Relaxed surfaces of Hg2ZnMgSe4 (I-4)

Miller indices refer to the conventional cell with roughly a = 6.0 Å, c = 11.8 Å. A slab's termination, or an adsorbate's site, needn't be the most stable one. Unless it was free, the lattice is the bulk crystal's, which may come from another functional.

A (110) slab (6 Hg, 3 Mg, 12 Se and 3 Zn atoms), relaxed in r2SCAN+rVV10 with the first 8 atoms held:
24
Lattice="7.2937 0 0 -2.4284 6.8775 0 0 0 25.0478" pbc="T T F"
Se 0.002 2.656 11.372
Hg 0 0 11.506
Mg 2.433 3.439 11.506
Se 2.362 5.991 11.64
Se 3.606 2.445 13.549
Zn 3.647 0 13.612
Hg -1.214 3.439 13.612
Se -1.1 6.102 13.676
Se 2.375 6.128 6.979
Se -0.208 2.644 7.241
Mg 6.979 0.198 7.798
Hg 2.086 3.684 7.801
Zn -1.185 3.413 9.323
Hg 1.346 6.822 9.291
Se -1.191 5.877 9.363
Se 3.779 2.629 9.494
Se 2.457 6.071 15.551
Se 0.022 2.53 15.811
Hg 2.576 3.427 15.843
Mg -2.408 6.838 15.793
Hg 3.243 0.251 17.347
Zn 5.797 3.631 17.264
Se -1.375 5.91 17.946
Se 3.753 2.689 18.076

A (110) slab (12 Hg, 6 Mg, 24 Se and 6 Zn atoms), relaxed in r2SCAN+rVV10 with the first 24 atoms held:
48
Lattice="8.4244 0 0 0 11.9087 0 0 0 26.9567" pbc="T T F"
Se 6.381 1.532 11.238
Se 2.169 7.486 11.238
Mg 0 0 11.372
Hg 4.212 0 11.372
Hg 0 5.954 11.372
Mg 4.212 5.954 11.372
Se 2.043 1.532 11.506
Se 6.255 7.486 11.506
Se 4.078 4.423 13.415
Se 8.29 10.377 13.415
Zn 2.106 2.977 13.478
Hg 6.318 2.977 13.478
Se 0.134 4.423 13.541
Hg 2.106 8.932 13.478
Zn 6.318 8.932 13.478
Se 4.346 10.377 13.541
Se 2.169 1.532 15.45
Se 6.381 7.486 15.45
Hg 0 0 15.584
Mg 4.212 0 15.584
Mg 0 5.954 15.584
Hg 4.212 5.954 15.584
Se 6.255 1.532 15.719
Se 2.043 7.486 15.719
Se 6.307 1.977 6.98
Se 2.205 7.88 6.967
Hg 7.532 0.154 7.972
Mg 2.043 5.83 8.153
Zn 6.179 2.916 9.137
Se 8.289 4.606 9.064
Zn 2.369 8.831 9.067
Se 3.964 10.679 9.054
Se 4.248 4.61 9.169
Se 0.097 10.268 9.396
Hg 6.02 9.411 9.748
Hg 2.026 3.382 9.807
Hg 6.398 9.337 17.15
Hg 2.404 3.456 17.209
Se 8.328 4.313 17.56
Zn 2.246 8.87 17.819
Se 4.176 10.564 17.788
Zn 6.055 2.877 17.89
Se 4.461 4.725 17.903
Se 0.136 10.56 17.893
Mg 6.381 11.784 18.803
Hg 0.892 6.108 18.984
Se 6.22 1.926 19.99
Se 2.117 7.931 19.977

A (102) slab (10 Hg, 5 Mg, 20 Se and 5 Zn atoms), relaxed in r2SCAN+rVV10 with the first 8 atoms held:
40
Lattice="5.957 0 0 0 16.8452 0 0 0 22.9398" pbc="T T F"
Se 4.607 2.038 11.444
Mg 0 4.209 11.439
Hg 0 8.421 11.439
Se 4.328 10.531 11.373
Hg 0 12.632 11.439
Se 4.518 14.867 11.371
Zn 0 16.843 11.439
Se 4.418 6.247 11.568
Se 4.433 2.291 6.964
Se 4.529 6.234 6.996
Se 4.282 14.744 7.03
Se 4.25 10.436 7.171
Hg 5.51 0.06 7.72
Zn 5.582 4.229 7.734
Mg 5.593 8.395 7.728
Hg 5.53 12.612 7.781
Hg 3.063 2.102 9.212
Hg 3.114 6.307 9.201
Se 1.406 4.229 9.311
Se 1.586 8.515 9.302
Zn 3.029 10.507 9.257
Se 1.669 12.556 9.35
Mg 3.01 14.746 9.254
Se 1.488 16.802 9.479
Se 1.42 0.011 13.442
Se 1.597 4.296 13.451
Se 1.651 8.359 13.544
Zn 3.004 6.308 13.621
Mg 2.998 10.54 13.61
Se 1.486 12.608 13.636
Hg 3.12 2.09 13.692
Hg 3.095 14.778 13.674
Hg 5.564 4.201 15.129
Hg 5.499 8.456 15.105
Zn 5.567 12.658 15.101
Mg 5.596 16.793 15.206
Se 4.199 6.317 15.739
Se 4.393 10.701 15.742
Se 4.497 14.639 15.887
Se 4.403 2.025 15.979

A (101) slab (12 Hg, 6 Mg, 24 Se and 6 Zn atoms), relaxed in r2SCAN+rVV10 with the first 22 atoms held:
48
Lattice="7.2937 0 0 -2.4284 10.8753 0 0 0 30.3028" pbc="T T F"
Hg 4.861 1.088 11.886
Hg 0 6.526 11.886
Se 3.688 3.397 12.488
Se -1.173 8.835 12.488
Hg 1.214 2.72 13.218
Hg 3.647 8.157 13.218
Se -0.002 4.95 14.028
Se 2.43 10.388 14.028
Mg 4.861 4.351 14.55
Mg 0 9.789 14.55
Se 1.1 0.986 15.241
Se 3.533 6.424 15.241
Zn 6.075 0.545 15.882
Zn 1.214 5.983 15.882
Se 4.932 2.633 16.442
Se 0.071 8.071 16.442
Hg 2.428 2.177 17.214
Hg 4.861 7.614 17.214
Se 1.255 4.486 17.815
Se 3.688 9.923 17.815
Hg 6.075 3.808 18.545
Hg 1.214 9.246 18.545
Se 1.533 7.113 7.153
Hg -0.551 8.135 7.886
Se 2.549 4.093 8.472
Se 4.876 9.684 8.48
Mg 2.713 8.382 8.949
Hg 3.181 1.781 9.017
Mg 0.336 3.757 9.673
Se 5.946 5.568 9.792
Se 1.202 10.432 10.016
Zn 3.737 4.935 10.533
Zn -1.296 10.252 10.528
Se 0.097 1.607 11.052
Se 2.531 6.99 11.138
Se 2.37 0.563 19.352
Se 4.909 6.124 19.395
Mg 7.203 0.049 19.94
Mg 2.511 5.353 19.879
Se 0.939 7.389 20.486
Zn 3.625 2.085 20.691
Se 5.992 2.169 20.656
Zn -1.405 7.111 21.534
Hg 2.89 8.438 21.557
Se 2.674 3.849 21.933
Se 5.074 9.404 22.034
Hg 0.215 4.235 22.343
Se 5.738 5.621 23.324

A (103) slab (16 Hg, 8 Mg, 32 Se and 8 Zn atoms), relaxed in r2SCAN+rVV10 with the first 22 atoms held:
64
Lattice="11.1431 0 0 3.1845 11.4805 0 0 0 27.5333" pbc="T T F"
Se 4.099 3.447 11.661
Se 5.691 9.188 11.661
Zn 5.569 1.546 12.115
Zn 7.161 7.286 12.115
Se 7.856 2.313 12.52
Se 9.448 8.053 12.52
Mg 9.548 0.442 12.941
Mg 11.14 6.183 12.941
Se 0.717 1.399 13.467
Se 2.31 7.139 13.467
Hg 3.976 5.079 13.767
Hg 5.569 10.819 13.767
Se 4.826 0.351 14.116
Se 6.419 6.092 14.116
Hg 7.956 3.975 14.593
Hg 9.548 9.715 14.593
Se 10.465 4.772 14.964
Se 12.057 10.513 14.964
Zn 11.935 2.871 15.418
Zn 13.527 8.612 15.418
Se 3.079 3.638 15.823
Se 4.671 9.378 15.823
Se 4.9 3.541 7.42
Se 6.106 9.062 7.391
Hg 8.308 8.192 7.935
Hg 2.935 2.309 8.186
Se 8.909 2.359 8.163
Se 10.793 8.085 8.168
Hg 6.459 1.711 8.57
Se 3.087 6.793 8.961
Zn 10.007 0.687 9.329
Zn 11.944 6.351 9.345
Se 1.336 0.873 9.396
Mg 6.26 10.385 9.468
Mg 4.786 5.003 9.624
Se 7.099 6.033 10.017
Se 8.588 11.478 10.184
Hg 8.435 3.876 10.391
Hg 10.387 9.43 10.428
Se 11.053 4.732 10.826
Se 12.843 10.439 10.875
Hg 3.341 8.084 11.167
Hg 1.578 2.792 11.433
Mg 4.777 1.776 16.2
Mg 6.308 7.446 16.304
Se 8.7 8.394 16.738
Se 7.118 2.66 16.774
Hg 8.917 0.602 17.205
Hg 10.421 6.322 17.184
Se 11.365 1.549 17.389
Se 12.822 7.441 17.476
Hg 3.394 5.342 17.923
Se 3.951 0.044 17.961
Zn 7.387 4.578 18.174
Hg 4.497 10.147 18.235
Zn 9.158 10.204 18.213
Se 5.748 6.261 18.48
Mg 11.196 3.472 18.98
Hg 3.205 2.004 19.267
Se 9.393 5.158 19.315
Mg 12.851 9.256 19.318
Se 11.004 10.976 19.367
Se 2.255 4.096 20.123
Se 3.715 10.033 20.541
